Relaxed crystal structures

RuSb2Te (Immm), relaxed in r2SCAN:
{"group": "Immm", "cell": {"a": 9.257, "b": 9.386, "c": 9.385}, "sites": [["Ru", "8k", 0.25, 0.25, 0.25], ["Te", "8l", 0, 0.3247, 0.158], ["Sb", "8m", 0.1541, 0, 0.3421], ["Sb", "8n", 0.34, 0.1533, 0]]}

Zr3Ru4SnTe2 (P3m1), relaxed in r2SCAN:
{"group": "P3m1", "cell": {"a": 4.488, "c": 11.012}, "sites": [["Zr", "1a", 0, 0, 0], ["Zr", "1c", "2/3", "1/3", 0.3319], ["Zr", "1b", "1/3", "2/3", 0.6716], ["Ru", "1a", 0, 0, 0.2511], ["Ru", "1c", "2/3", "1/3", 0.5825], ["Ru", "1b", "1/3", "2/3", 0.9198], ["Ru", "1b", "1/3", "2/3", 0.4204], ["Sn", "1a", 0, 0, 0.5127], ["Te", "1c", "2/3", "1/3", 0.8317], ["Te", "1b", "1/3", "2/3", 0.1617]]}
